Relaxed crystal structures

AlAsO4 (Cmmm), relaxed in r2SCAN:
{"group": "Cmmm", "cell": {"a": 6.339, "b": 5.993, "c": 2.827}, "sites": [["Al", "2a", 0, 0, 0], ["As", "2c", 0.5, 0, 0.5], ["O", "4g", 0.3099, 0, 0], ["O", "4j", 0, 0.2003, 0.5]]}

AlSbO4 (Pbcn), relaxed in r2SCAN:
{"group": "Pbcn", "cell": {"a": 4.401, "b": 11.288, "c": 4.784}, "sites": [["Al", "4c", 0, 0.0621, 0.25], ["Sb", "4c", 0, 0.3284, 0.25], ["O", "8d", 0.2271, 0.1875, 0.089], ["O", "8d", 0.2355, 0.0554, 0.5754]]}

AlSbO4 (P21/c), relaxed in r2SCAN:
{"group": "P2_1/c", "cell": {"a": 5.93, "b": 4.565, "c": 5.475, "beta": 123.74}, "sites": [["Al", "2a", 0, 0, 0], ["Sb", "2b", 0.5, 0, 0], ["O", "4e", 0.1491, 0.302, 0.3096], ["O", "4e", 0.6607, 0.3105, 0.3041]]}
